Relaxed point defects in La3SiO2N3 (Fmm2)

Each is one defect in a periodic cell, named by the atoms that it adds and removes. Nearby atoms may have rearranged, and its site needn't be the most stable one. Unless it was free, the lattice is the bulk crystal's, which may come from another functional.

Si in place of one O atom (La24N24O15Si9, charge +4), relaxed in r2SCAN:
72
Lattice="9.7009 0 0 0 11.1244 0 4.8505 5.5622 9.5548" pbc="T T T"
O 5.176 1.687 0.374
O 9.78 7.217 0.401
O 4.537 9.431 0.4
O 9.804 3.799 0.55
N 8.307 1.556 1.411
N 3.478 3.677 1.528
Si 4.943 2.785 1.641
N 6.169 7.324 1.589
N 8.416 9.353 1.647
La 6.59 11.018 1.649
La 1.782 5.46 1.743
N 3.458 7.167 1.714
Si 4.754 8.323 1.688
Si 9.804 8.317 1.718
N 1.423 9.456 1.666
Si 9.447 2.747 1.796
N 6.197 3.957 1.754
La 7.929 5.604 1.753
La 3.105 11.137 1.808
N 10.741 1.975 2.738
N 9.837 7.22 3.043
N 4.801 9.424 3.018
N 4.958 12.777 2.99
N 9.043 3.818 3.159
La 4.873 5.693 3.296
La 9.661 10.879 3.306
La 6.92 2.722 4.011
La 7.218 8.339 4.037
O 7.332 10.953 4.047
La 3.046 2.827 4.058
O 2.576 5.376 4.078
O 7.139 5.876 4.146
La 2.457 8.367 4.067
O 2.414 10.991 4.134
Si 9.864 2.638 4.168
La 9.651 5.699 4.814
La 4.883 10.984 4.811
O 5.027 3.864 5.228
O 4.709 7.287 5.163
O 9.827 9.407 5.196
N 10.768 3.319 5.49
La 7.97 11.087 6.447
La 12.81 5.539 6.494
La 6.562 5.682 6.525
N 11.107 7.176 6.499
N 8.405 7.282 6.482
Si 9.782 8.323 6.519
Si 4.753 8.351 6.52
N 6.169 9.363 6.487
N 3.465 9.499 6.504
La 11.487 11.232 6.463
N 6.29 12.769 6.467
Si 9.477 13.96 6.536
N 3.559 12.935 6.576
Si 4.989 13.887 6.603
N 8.386 4.081 6.781
N 9.651 12.739 7.652
N 4.616 7.182 7.774
N 9.75 9.437 7.828
N 5.09 15.017 7.882
La 4.881 11.09 8.112
La 9.617 5.656 8.218
La 7.389 8.468 8.675
O 11.92 16.138 8.679
La 12.145 8.432 8.759
O 7.222 11.12 8.861
O 12.245 11.101 8.891
La 7.275 13.816 8.886
La 12.324 13.818 9.008
O 7.28 6.085 9.087
La 9.72 11.112 9.539
La 4.878 16.664 9.525

Si in place of one O atom (La24N24O15Si9, charge -2), loosely relaxed in r2SCAN:
72
Lattice="9.7009 0 0 0 11.1244 0 4.8505 5.5622 9.5548" pbc="T T T"
La 0.006 0.015 0.006
O 9.688 3.774 0.272
O 4.838 1.688 0.446
O 9.704 7.186 0.378
O 4.848 9.406 0.443
N 1.372 9.381 1.537
N 8.325 9.382 1.539
N 6.207 3.873 1.633
N 1.373 1.703 1.671
N 8.325 1.703 1.686
Si 4.849 2.812 1.696
Si 9.7 2.757 1.721
N 3.502 3.886 1.652
La 1.719 5.545 1.681
La 7.977 5.556 1.693
Si 9.699 8.328 1.662
La 3.106 11.101 1.69
La 6.59 11.091 1.679
N 3.494 7.221 1.79
N 6.196 7.217 1.786
Si 4.848 8.302 1.769
N 9.709 4.094 2.815
N 9.698 7.272 3.037
N 4.847 12.84 3.048
N 4.854 9.438 3.051
La 9.696 11.005 3.228
La 4.846 5.58 3.314
La 2.599 2.834 3.893
La 7.098 2.817 3.884
La 2.399 8.356 4.029
La 7.282 8.371 4.048
O 2.395 10.836 4.029
O 7.295 10.859 4.021
O 2.488 5.386 4.125
O 7.211 5.38 4.122
La 9.705 5.458 4.783
La 4.851 11.06 4.772
Si 9.705 13.112 4.845
O 4.842 7.272 5.127
O 4.841 3.864 5.189
O 9.676 9.403 5.16
N 11.065 7.237 6.336
N 8.33 7.232 6.376
Si 9.698 8.296 6.45
La 11.421 11.133 6.449
N 3.484 12.808 6.44
N 6.213 12.814 6.427
La 6.579 5.538 6.516
La 12.819 5.561 6.527
Si 4.853 8.353 6.477
N 3.501 9.424 6.494
N 6.208 9.422 6.458
La 7.977 11.149 6.456
Si 4.847 13.871 6.505
Si 9.705 14.11 6.818
N 11.082 15.15 7.005
N 8.329 15.151 6.999
N 4.871 7.205 7.754
N 9.71 9.356 7.817
N 4.851 14.985 7.829
N 9.703 12.791 7.938
La 4.844 11.118 8.045
La 9.699 5.72 8.128
La 7.211 8.309 8.776
La 12.196 8.327 8.805
La 12.114 13.845 8.829
La 7.285 13.86 8.839
O 7.303 5.839 8.919
O 12.101 5.873 8.915
O 7.19 11.175 8.861
O 12.213 11.183 8.866
La 9.701 11.058 9.544

Si in place of one O atom (La24N24O15Si9, charge +3, atomic moments summing to 0.6 μB), loosely relaxed in r2SCAN:
72
Lattice="9.7009 0 0 0 11.1244 0 4.8505 5.5622 9.5548" pbc="T T T"
La 4.857 5.536 0.004
O 5.069 1.709 0.39
O 9.722 7.235 0.404
O 4.632 9.398 0.403
O 9.664 3.885 0.528
N 8.263 1.598 1.56
N 3.538 3.808 1.607
N 6.208 7.284 1.619
N 1.311 1.678 1.743
Si 9.612 2.657 1.712
Si 4.943 2.812 1.661
N 6.242 3.928 1.746
La 7.96 5.551 1.745
Si 4.803 8.307 1.71
Si 9.768 8.327 1.73
N 1.41 9.418 1.657
N 8.39 9.367 1.692
La 6.587 11.044 1.67
La 3.109 11.13 1.712
La 1.766 5.528 1.751
N 3.484 7.181 1.758
N 9.799 7.214 3.043
N 4.864 9.399 3.049
N 4.935 12.812 3.007
N 9.48 3.674 3.171
La 4.868 5.655 3.312
La 9.729 10.974 3.251
La 2.892 2.769 3.898
La 6.948 2.737 3.976
La 7.259 8.36 4.003
O 2.545 5.399 4.087
O 7.196 5.683 4.129
La 2.468 8.38 4.072
O 7.368 10.97 4.07
O 2.421 11.089 4.078
Si 9.864 2.625 4.501
La 9.658 5.71 4.821
La 4.878 11.008 4.805
O 4.933 3.838 5.181
O 4.717 7.261 5.193
O 9.841 9.44 5.178
N 10.762 3.48 5.77
N 8.389 7.3 6.418
N 6.266 12.78 6.414
La 12.792 5.498 6.484
La 6.549 5.682 6.535
N 11.095 7.188 6.484
Si 9.765 8.343 6.505
Si 4.745 8.362 6.524
N 6.145 9.385 6.529
N 3.436 9.494 6.456
La 7.945 11.05 6.483
La 11.466 11.254 6.458
N 3.536 12.897 6.575
Si 4.945 13.883 6.558
Si 9.444 14.028 6.74
N 8.289 4.079 6.946
N 9.612 12.72 7.735
N 4.627 7.231 7.817
N 9.757 9.441 7.826
N 5.026 15.014 7.848
La 4.858 11.109 8.097
La 9.636 5.701 8.187
O 11.95 16.201 8.732
La 12.136 8.453 8.76
O 7.316 5.964 8.926
La 7.239 8.394 8.859
O 7.18 11.121 8.896
O 12.219 11.099 8.886
La 7.215 13.861 8.908
La 12.301 13.837 9.017
La 4.86 5.578 9.548

Si in place of one O atom (La24N24O15Si9, charge +1, atomic moments summing to 0.5 μB), loosely relaxed in r2SCAN:
72
Lattice="9.7009 0 0 0 11.1244 0 4.8505 5.5622 9.5548" pbc="T T T"
La 9.707 11.135 0.036
O 5.043 1.704 0.391
O 9.72 7.23 0.409
O 4.645 9.41 0.425
O 9.667 3.903 0.508
N 8.261 1.635 1.519
N 3.537 3.825 1.61
N 6.201 7.266 1.616
N 1.404 9.427 1.631
N 1.328 1.703 1.66
Si 9.623 2.678 1.719
Si 4.931 2.814 1.671
N 6.231 3.935 1.731
La 1.757 5.527 1.748
La 7.968 5.544 1.737
Si 4.812 8.307 1.722
Si 9.763 8.34 1.734
N 8.368 9.351 1.675
La 3.106 11.142 1.716
La 6.602 11.059 1.676
N 3.484 7.192 1.769
N 9.796 7.225 3.047
N 4.939 12.813 3.012
N 9.502 3.734 3.148
N 4.907 9.395 3.054
La 4.858 5.652 3.313
La 9.736 11.057 3.331
La 2.84 2.791 3.939
La 6.994 2.779 3.963
La 7.295 8.368 3.989
O 2.543 5.43 4.087
O 7.186 5.674 4.128
La 2.433 8.392 4.072
O 2.462 11.014 4.062
O 7.364 10.956 4.072
Si 9.865 13.66 4.477
La 9.651 5.658 4.823
La 4.889 11.013 4.797
O 4.932 3.849 5.198
O 4.707 7.256 5.197
O 9.843 9.367 5.184
N 10.782 3.53 5.795
N 8.388 7.277 6.446
La 11.454 11.263 6.439
N 6.273 12.78 6.424
La 12.785 5.484 6.493
La 6.539 5.674 6.55
N 11.098 7.171 6.519
Si 9.763 8.318 6.523
Si 4.75 8.358 6.525
N 6.155 9.378 6.524
N 3.444 9.49 6.468
La 7.98 11.076 6.475
N 3.55 12.871 6.55
Si 4.946 13.877 6.558
Si 9.398 14.009 6.651
N 8.255 4.086 6.953
N 4.637 7.224 7.818
N 9.759 9.437 7.831
N 9.587 12.766 7.765
N 4.997 14.999 7.857
La 4.863 11.107 8.085
La 9.633 5.653 8.173
La 12.141 8.444 8.759
O 11.954 16.208 8.752
O 7.315 5.93 8.928
La 7.24 8.377 8.87
O 7.181 11.122 8.898
O 12.223 11.113 8.885
La 7.232 13.875 8.892
La 12.281 13.837 9.001
La 9.705 11.11 9.549

Si in place of one O atom (La24N24O15Si9, charge -1, atomic moments summing to 0.5 μB), loosely relaxed in r2SCAN:
72
Lattice="9.7009 0 0 0 11.1244 0 4.8505 5.5622 9.5548" pbc="T T T"
La 9.705 11.134 0.039
O 4.855 1.707 0.416
O 9.715 7.176 0.379
O 4.846 9.355 0.404
O 9.683 3.89 0.545
N 1.38 1.662 1.649
N 3.5 3.892 1.631
N 6.203 3.892 1.63
N 1.378 9.358 1.574
N 8.327 9.351 1.569
N 8.305 1.661 1.651
Si 4.85 2.824 1.667
La 1.74 5.544 1.703
La 7.957 5.569 1.708
N 3.49 7.192 1.746
N 6.191 7.192 1.745
Si 4.843 8.28 1.739
Si 9.705 8.305 1.672
La 3.099 11.092 1.68
La 6.597 11.07 1.677
Si 9.693 2.663 1.775
N 9.705 7.196 3.02
N 4.842 9.401 3.037
N 4.846 12.846 3.024
N 9.691 3.67 3.215
La 4.845 5.614 3.308
La 9.696 10.982 3.272
La 2.72 2.839 3.925
La 6.984 2.827 3.902
La 2.41 8.367 4.039
O 2.401 10.855 4.032
O 7.291 10.865 4.027
O 2.49 5.412 4.118
O 7.205 5.43 4.114
La 7.28 8.367 4.066
Si 9.708 13.426 4.562
La 9.702 5.545 4.834
La 4.854 11.031 4.766
O 9.681 9.337 5.132
O 4.851 3.863 5.185
O 4.841 7.272 5.174
N 8.332 7.239 6.411
N 11.069 7.243 6.389
La 7.984 11.178 6.397
La 11.418 11.167 6.392
N 3.488 12.819 6.413
N 6.215 12.821 6.422
La 6.573 5.563 6.537
La 12.828 5.581 6.544
Si 9.7 8.306 6.471
Si 4.85 8.381 6.505
N 6.213 9.44 6.458
N 3.5 9.456 6.486
Si 4.852 13.872 6.51
Si 9.702 14.156 6.709
N 8.32 15.163 6.97
N 11.087 15.158 6.976
N 9.699 12.732 7.682
N 4.854 7.284 7.824
N 9.706 9.402 7.801
N 4.848 14.975 7.835
La 9.698 5.691 8.142
La 4.847 11.12 8.058
La 7.235 8.313 8.786
La 12.179 8.316 8.817
La 7.263 13.863 8.806
La 12.136 13.86 8.802
O 7.3 5.817 8.916
O 12.101 5.826 8.915
O 7.189 11.18 8.859
O 12.214 11.205 8.861
La 9.703 11.096 9.503

Si in place of one N atom (La24N23O16Si9, charge +1), relaxed in r2SCAN:
72
Lattice="9.7009 0 0 0 11.1244 0 4.8505 5.5622 9.5548" pbc="T T T"
O 5.001 1.621 0.395
O 9.133 4.008 0.361
O 9.838 7.274 0.404
O 4.898 9.371 0.39
Si 1.896 2.321 1.645
N 8.524 1.598 1.694
Si 4.853 2.686 1.729
Si 9.455 3.029 1.716
N 3.304 3.51 1.655
N 6.055 3.923 1.728
La 1.682 5.519 1.714
La 7.904 5.711 1.708
N 3.416 7.211 1.701
N 6.114 7.196 1.673
Si 4.815 8.272 1.726
Si 9.763 8.378 1.734
N 8.35 9.374 1.691
N 1.368 9.513 1.713
La 3.267 10.909 1.72
La 6.669 11.088 1.707
N 9.15 4.04 3.049
N 9.822 7.25 3.043
N 4.886 9.397 3.033
N 4.956 12.717 3.047
La 4.826 5.572 3.323
La 9.782 11.168 3.349
La 7.232 2.76 3.997
La 7.285 8.348 4.038
O 2.47 5.286 4.085
O 7.078 5.877 4.136
La 2.384 8.355 4.062
O 2.41 10.919 4.147
O 7.432 11.208 4.094
La 2.574 2.802 4.436
La 9.676 5.565 4.788
La 4.875 11.077 4.787
O 4.956 3.823 5.185
O 4.585 7.275 5.16
O 9.715 9.421 5.156
O 9.847 12.854 5.173
N 8.335 3.881 6.34
N 6.213 9.373 6.283
N 11.13 7.246 6.375
N 3.532 12.824 6.439
La 6.595 5.527 6.464
La 12.842 5.589 6.518
N 8.417 7.236 6.478
Si 9.778 8.309 6.464
Si 4.814 8.36 6.48
La 11.423 11.086 6.51
La 7.971 11.164 6.451
Si 4.907 13.871 6.548
Si 9.67 13.924 6.511
N 3.501 9.476 6.628
N 6.24 12.784 6.571
N 11.058 14.964 6.607
N 4.945 7.243 7.781
N 9.815 9.415 7.794
N 9.509 12.79 7.802
N 4.852 15.011 7.826
La 9.722 5.541 8.087
La 4.804 11.132 8.099
La 7.371 8.402 8.419
O 7.424 5.321 8.824
La 12.107 8.298 8.798
O 12.116 11.435 8.822
La 7.253 13.92 8.775
La 12.094 13.892 8.8
O 12.105 5.658 8.856
O 7.155 10.885 8.86
La 4.941 5.587 9.527
La 9.663 11.111 9.538

Si in place of one N atom (La24N23O16Si9, charge +3), loosely relaxed in r2SCAN:
72
Lattice="9.7009 0 0 0 11.1244 0 4.8505 5.5622 9.5548" pbc="T T T"
O 9.082 4.04 0.335
O 5.044 1.599 0.413
O 9.774 7.287 0.41
O 4.843 9.373 0.399
Si 9.467 2.878 1.431
N 3.309 3.521 1.474
N 8.359 1.662 1.677
Si 4.863 2.7 1.694
N 6.047 3.941 1.667
La 1.71 5.656 1.667
La 7.85 5.693 1.695
N 3.47 7.202 1.707
N 8.375 9.431 1.74
N 1.381 9.486 1.75
La 6.618 11.04 1.69
N 6.166 7.245 1.797
Si 4.818 8.295 1.75
Si 9.736 8.379 1.752
La 3.214 10.979 1.766
Si 1.903 2.542 1.888
N 10.31 3.578 2.792
N 9.753 7.19 3.034
N 4.792 9.443 3.04
N 4.968 12.797 3.072
La 4.824 5.571 3.348
La 9.728 11.201 3.365
La 7.052 2.737 4.035
O 7.257 5.297 4.056
O 2.543 5.425 4.11
La 2.393 8.356 4.073
La 7.302 8.427 4.068
O 7.388 11.085 4.089
O 2.36 11.069 4.166
La 2.537 2.799 4.569
La 9.738 5.507 4.746
La 4.84 11.072 4.806
O 9.73 9.427 5.113
O 4.859 3.835 5.224
O 4.808 7.254 5.162
O 9.689 12.884 5.198
N 8.339 7.246 6.314
N 11.053 7.193 6.343
La 6.604 5.522 6.45
Si 9.719 8.288 6.402
N 6.195 9.424 6.386
La 12.852 5.626 6.528
Si 4.821 8.367 6.489
N 3.462 9.442 6.507
La 11.392 11.063 6.519
La 7.962 11.177 6.464
N 6.237 12.813 6.451
N 11.057 3.833 6.565
N 8.346 3.919 6.565
N 3.52 12.845 6.571
Si 4.907 13.889 6.582
Si 9.652 13.926 6.562
N 4.865 7.269 7.813
N 9.731 9.359 7.765
N 9.572 12.774 7.834
N 4.956 15.025 7.859
La 9.697 5.558 8.094
La 4.794 11.15 8.086
La 7.314 8.352 8.42
O 12.084 5.589 8.839
La 12.012 8.294 8.764
O 7.133 11.011 8.843
O 12.079 11.382 8.847
La 7.297 13.922 8.785
La 12.083 13.883 8.767
O 7.375 5.667 8.912
La 4.898 5.555 9.543
La 9.642 11.089 9.534

Si in place of one N atom (La24N23O16Si9, charge +5), loosely relaxed in r2SCAN:
72
Lattice="9.7009 0 0 0 11.1244 0 4.8505 5.5622 9.5548" pbc="T T T"
O 5.02 1.619 0.424
O 9.086 3.985 0.392
O 9.856 7.289 0.39
O 4.796 9.381 0.399
Si 9.293 2.876 1.537
N 6.094 3.96 1.615
N 3.457 7.176 1.638
N 8.361 1.571 1.728
La 1.707 5.724 1.681
La 7.822 5.762 1.684
Si 4.766 8.298 1.742
Si 9.754 8.38 1.74
N 8.388 9.408 1.675
La 3.198 11.004 1.742
La 6.589 10.974 1.697
Si 1.919 2.65 1.769
Si 5 2.661 1.753
N 6.135 7.279 1.823
N 1.396 9.5 1.8
N 3.393 3.411 1.898
N 10.403 3.465 2.692
N 9.732 7.177 3.012
N 4.649 9.437 3.037
N 5.217 12.742 3.086
La 4.833 5.535 3.336
La 9.684 11.138 3.371
O 2.324 11.596 4.006
O 7.265 5.306 4.055
O 2.511 5.555 4.106
La 2.417 8.249 4.076
La 7.256 8.403 4.087
O 7.39 10.903 4.115
La 7.109 2.739 4.167
La 2.576 2.82 4.629
La 9.72 5.562 4.778
La 4.856 11.081 4.797
O 9.907 9.429 5.101
O 9.492 12.946 5.144
O 4.884 3.813 5.228
O 4.802 7.236 5.159
N 8.351 7.303 6.256
La 6.581 5.532 6.448
N 11.05 7.164 6.404
Si 9.765 8.309 6.39
N 6.152 9.412 6.389
N 3.413 9.455 6.398
N 11.039 3.803 6.521
La 12.852 5.625 6.545
Si 4.773 8.369 6.468
La 7.966 11.15 6.467
La 11.41 11.111 6.49
N 6.266 12.797 6.503
Si 9.607 13.934 6.538
N 8.325 3.957 6.579
N 3.55 12.843 6.587
Si 4.932 13.877 6.604
N 9.744 9.379 7.746
N 4.792 7.3 7.822
N 9.558 12.765 7.802
N 4.963 15.035 7.854
La 9.705 5.555 8.109
La 4.812 11.125 8.098
La 7.317 8.326 8.298
La 11.97 8.312 8.729
La 12.098 13.907 8.738
O 12.067 5.534 8.846
O 12.098 11.373 8.824
La 7.302 13.964 8.783
O 7.359 5.659 8.893
O 7.148 10.801 8.897
La 9.654 11.113 9.509
La 4.875 16.654 9.524

Si in place of one N atom (La24N23O16Si9, charge +7), loosely relaxed in r2SCAN:
72
Lattice="9.7009 0 0 0 11.1244 0 4.8505 5.5622 9.5548" pbc="T T T"
La 4.86 5.502 0.037
La 9.704 0.191 0.061
O 4.894 1.721 0.356
O 9.704 7.298 0.387
O 9.683 3.972 0.904
N 3.503 3.87 1.629
N 6.223 7.241 1.607
Si 4.844 8.245 1.563
N 1.362 9.44 1.647
Si 4.858 2.82 1.671
N 6.204 3.893 1.698
La 1.785 5.572 1.738
N 3.471 7.229 1.65
Si 9.716 8.383 1.744
N 8.341 9.408 1.693
La 6.609 11.147 1.675
La 3.084 11.177 1.684
N 8.309 1.706 1.819
La 7.925 5.592 1.764
N 1.368 1.72 1.882
Si 9.68 2.713 2.044
N 4.851 9.547 2.663
N 9.762 7.249 3.018
N 4.833 12.844 3.012
La 4.857 5.65 3.343
La 9.695 11.037 3.335
N 9.639 3.488 3.717
La 6.954 2.722 3.888
La 2.718 2.798 3.895
La 2.46 8.44 3.943
La 7.245 8.417 3.955
O 2.485 5.392 4.137
O 7.225 5.646 4.148
O 2.421 10.922 4.078
O 7.27 11.053 4.074
La 4.852 11.008 4.703
La 9.713 5.872 4.765
O 4.809 7.322 5.135
O 4.891 3.924 5.188
O 9.65 9.376 5.17
O 9.741 12.42 5.279
Si 9.67 14.054 5.357
N 6.202 9.449 6.419
N 3.638 12.806 6.449
La 6.585 5.649 6.512
La 12.807 5.625 6.508
N 11.064 7.265 6.51
Si 4.849 8.377 6.489
Si 9.708 8.372 6.535
N 3.513 9.464 6.479
La 7.918 11.103 6.477
La 11.504 11.107 6.488
N 6.111 12.827 6.474
Si 4.863 14.007 6.524
N 8.376 7.245 6.583
N 8.41 14.461 6.575
N 10.872 14.597 6.569
Si 9.701 13.745 7.716
N 4.862 7.29 7.819
N 9.725 9.519 7.817
N 4.851 15.075 7.858
La 9.706 5.703 8.138
La 4.861 11.03 8.167
O 12.05 5.424 8.85
La 7.329 8.44 8.839
O 7.366 5.471 8.854
La 12.116 8.45 8.863
O 7.174 11.004 8.88
O 12.248 11.008 8.901
La 6.933 14.012 9.001
La 12.47 13.99 9.008
O 9.667 14.552 9.321

Si in place of one N atom (La24N23O16Si9, charge -1), loosely relaxed in r2SCAN:
72
Lattice="9.7009 0 0 0 11.1244 0 4.8505 5.5622 9.5548" pbc="T T T"
La 4.853 5.556 0.005
La 0.03 11.115 0.006
O 4.942 1.715 0.395
O 9.182 3.981 0.359
O 9.82 7.25 0.401
O 4.912 9.377 0.387
Si 1.693 2.023 1.648
N 8.29 1.636 1.684
Si 4.902 2.811 1.737
Si 9.402 2.943 1.71
N 6.294 3.867 1.702
N 3.68 4.034 1.726
La 1.726 5.387 1.711
La 7.938 5.688 1.712
N 6.136 7.207 1.665
N 3.421 7.252 1.7
Si 4.827 8.28 1.725
Si 9.745 8.348 1.729
N 8.328 9.353 1.688
N 1.347 9.469 1.707
La 3.248 10.96 1.712
La 6.604 11.087 1.704
N 9.24 3.999 3.049
N 4.912 9.394 3.04
N 9.798 7.238 3.05
N 4.909 12.803 3.054
La 4.838 5.586 3.312
La 9.748 11.134 3.303
La 7.238 2.76 3.956
La 2.37 8.331 3.99
La 7.286 8.348 4.027
O 2.464 5.326 4.116
O 7.127 5.884 4.145
O 2.407 10.871 4.137
O 7.383 11.208 4.092
La 2.619 2.823 4.29
La 9.679 5.55 4.783
La 4.874 11.075 4.78
O 4.973 3.838 5.193
O 4.584 7.286 5.177
O 9.681 9.401 5.155
O 9.831 12.829 5.172
N 8.333 3.884 6.326
N 6.214 9.375 6.295
N 11.116 7.241 6.374
N 3.524 12.819 6.377
La 6.589 5.53 6.484
La 12.829 5.588 6.516
N 8.412 7.229 6.537
Si 9.769 8.307 6.476
Si 4.819 8.36 6.504
La 11.428 11.088 6.484
La 7.973 11.152 6.455
Si 4.897 13.862 6.532
Si 9.666 13.922 6.496
N 6.228 12.771 6.581
N 11.046 14.97 6.612
N 3.511 9.485 6.655
N 4.944 7.222 7.793
N 9.82 9.434 7.785
N 9.498 12.804 7.798
N 4.827 14.985 7.825
La 9.71 5.538 8.083
La 4.806 11.125 8.096
La 7.409 8.402 8.53
O 7.419 5.276 8.824
O 7.152 10.873 8.849
O 12.144 11.452 8.809
La 7.245 13.906 8.816
La 12.088 13.899 8.798
O 12.059 5.649 8.857
La 12.096 8.305 8.859

Si in place of one N atom (La24N23O16Si9, charge +2, atomic moments summing to 0.5 μB), loosely relaxed in r2SCAN:
72
Lattice="9.7009 0 0 0 11.1244 0 4.8505 5.5622 9.5548" pbc="T T T"
O 9.1 3.998 0.334
O 5.012 1.624 0.399
O 9.842 7.275 0.406
O 4.888 9.37 0.39
N 3.315 3.519 1.628
N 8.553 1.581 1.671
Si 1.938 2.4 1.666
Si 4.873 2.679 1.732
Si 9.435 3.03 1.668
N 6.068 3.917 1.732
La 1.679 5.559 1.71
La 7.899 5.703 1.71
N 3.419 7.208 1.695
N 6.117 7.193 1.674
Si 4.817 8.267 1.729
Si 9.763 8.378 1.738
N 8.351 9.377 1.696
N 1.366 9.521 1.711
La 3.273 10.896 1.732
La 6.665 11.082 1.705
N 9.222 4.014 3.03
N 9.826 7.247 3.044
N 4.875 9.399 3.034
N 4.952 12.724 3.055
La 4.821 5.559 3.333
La 9.757 11.144 3.355
La 7.233 2.752 3.997
La 7.284 8.326 4.043
O 2.479 5.254 4.083
O 7.09 5.842 4.124
La 2.393 8.362 4.075
O 2.393 10.977 4.13
O 7.427 11.233 4.091
La 2.553 2.782 4.518
La 9.691 5.556 4.787
La 4.878 11.081 4.793
O 9.728 9.427 5.15
O 4.947 3.819 5.198
O 4.595 7.265 5.164
O 9.848 12.856 5.186
N 6.22 9.369 6.28
N 8.336 3.888 6.364
N 8.406 7.244 6.45
N 11.124 7.241 6.366
Si 9.773 8.307 6.449
La 7.97 11.183 6.448
La 6.593 5.511 6.454
La 12.843 5.586 6.523
Si 4.813 8.36 6.476
La 11.422 11.079 6.517
N 3.539 12.826 6.456
Si 9.666 13.924 6.527
N 3.496 9.474 6.598
N 6.244 12.786 6.581
Si 4.915 13.874 6.561
N 11.058 14.96 6.611
N 4.957 7.254 7.788
N 9.79 9.403 7.786
N 9.503 12.787 7.815
N 4.869 15.016 7.836
La 9.723 5.541 8.099
La 4.803 11.134 8.1
La 7.339 8.387 8.355
La 12.09 8.284 8.784
O 12.11 11.438 8.825
La 7.263 13.933 8.785
La 12.083 13.888 8.803
O 7.413 5.42 8.852
O 12.101 5.664 8.852
O 7.146 10.862 8.852
La 4.925 5.558 9.523
La 9.651 11.102 9.537

Si in place of one N atom (La24N23O16Si9, charge +4, atomic moments summing to 0.5 μB), relaxed in r2SCAN:
72
Lattice="9.7009 0 0 0 11.1244 0 4.8505 5.5622 9.5548" pbc="T T T"
O 5.029 1.608 0.419
O 9.097 4.006 0.362
O 9.824 7.293 0.401
O 4.84 9.384 0.404
Si 9.415 2.866 1.477
N 3.37 3.56 1.614
N 6.095 3.937 1.639
N 3.461 7.202 1.644
N 8.376 1.618 1.71
Si 4.925 2.695 1.712
La 1.708 5.704 1.665
La 7.838 5.713 1.693
Si 4.793 8.299 1.747
N 8.372 9.417 1.687
La 6.604 11.012 1.693
Si 1.945 2.632 1.834
N 6.147 7.257 1.836
Si 9.735 8.378 1.75
N 1.377 9.496 1.81
La 3.195 10.988 1.765
N 10.385 3.531 2.743
N 9.719 7.181 3.025
N 4.706 9.44 3.042
N 5.042 12.786 3.079
La 4.817 5.551 3.33
La 9.701 11.164 3.375
La 7.071 2.739 4.097
O 7.257 5.268 4.061
O 2.522 5.565 4.097
La 2.399 8.279 4.08
La 7.271 8.405 4.08
O 7.378 10.97 4.095
O 2.338 11.369 4.145
La 2.567 2.746 4.607
La 9.73 5.525 4.759
La 4.844 11.068 4.802
O 9.825 9.421 5.111
O 4.844 3.823 5.222
O 4.823 7.239 5.162
O 9.546 12.926 5.157
N 8.336 7.272 6.286
N 11.044 7.167 6.38
Si 9.737 8.291 6.4
N 3.434 9.436 6.445
N 6.171 9.419 6.397
N 11.059 3.799 6.513
La 6.592 5.524 6.452
La 12.85 5.614 6.528
Si 4.8 8.362 6.48
La 11.395 11.069 6.519
La 7.965 11.163 6.464
N 6.257 12.814 6.458
Si 9.627 13.927 6.543
N 8.344 3.946 6.589
N 3.541 12.837 6.587
Si 4.919 13.883 6.59
N 4.827 7.279 7.819
N 9.733 9.36 7.762
N 9.568 12.768 7.813
N 4.963 15.029 7.852
La 9.699 5.555 8.103
La 4.805 11.136 8.092
La 7.323 8.349 8.368
O 12.077 5.569 8.841
La 12.003 8.286 8.753
O 7.143 10.931 8.85
O 12.094 11.384 8.846
La 7.31 13.941 8.778
La 12.091 13.89 8.755
O 7.368 5.668 8.916
La 9.65 11.094 9.527
La 4.891 16.657 9.532

Si in place of one N atom (La24N23O16Si9, charge +6, atomic moments summing to 0.7 μB), relaxed in r2SCAN:
72
Lattice="9.7009 0 0 0 11.1244 0 4.8505 5.5622 9.5548" pbc="T T T"
La 4.859 5.498 0.041
La 9.705 0.188 0.059
O 4.895 1.716 0.362
O 9.702 7.294 0.38
O 9.683 3.959 0.913
N 3.506 3.871 1.633
N 6.221 7.233 1.606
Si 4.845 8.242 1.567
N 1.365 9.443 1.633
Si 4.859 2.818 1.676
N 6.207 3.891 1.705
La 1.786 5.56 1.731
N 3.473 7.223 1.652
Si 9.718 8.386 1.733
N 8.344 9.413 1.688
La 6.607 11.142 1.673
La 3.089 11.178 1.683
La 7.926 5.585 1.756
N 1.366 1.71 1.914
N 8.314 1.694 1.855
Si 9.682 2.711 2.064
N 4.852 9.54 2.674
N 9.771 7.254 3.008
N 4.835 12.838 3.016
La 4.857 5.637 3.336
La 9.695 11.03 3.335
N 9.644 3.522 3.723
La 6.962 2.704 3.915
La 2.717 2.789 3.923
La 2.475 8.439 3.94
La 7.23 8.42 3.971
O 2.494 5.402 4.139
O 7.219 5.659 4.146
O 2.417 10.909 4.079
O 7.27 11.043 4.077
La 4.847 11.019 4.732
La 9.712 5.89 4.765
O 4.803 7.326 5.133
O 4.894 3.897 5.187
O 9.654 9.371 5.175
O 9.734 12.464 5.267
Si 9.679 14.106 5.381
N 6.216 9.444 6.417
N 3.574 12.806 6.44
La 6.586 5.626 6.506
La 12.809 5.608 6.506
N 11.062 7.252 6.518
Si 4.85 8.386 6.49
Si 9.707 8.362 6.537
N 3.508 9.469 6.497
La 7.923 11.12 6.475
La 11.489 11.115 6.481
N 6.109 12.781 6.471
Si 4.853 13.949 6.515
N 8.368 7.239 6.578
N 8.425 14.535 6.589
N 10.91 14.626 6.579
Si 9.704 13.794 7.711
N 4.866 7.288 7.817
N 9.719 9.505 7.822
N 4.854 15.044 7.848
La 9.707 5.702 8.125
La 4.852 11.049 8.129
La 7.324 8.429 8.799
La 12.118 8.45 8.821
O 12.064 5.438 8.851
O 7.353 5.484 8.854
O 7.174 10.998 8.873
O 12.235 11.013 8.895
La 6.929 13.999 8.966
La 12.471 13.984 8.977
O 9.675 14.575 9.341
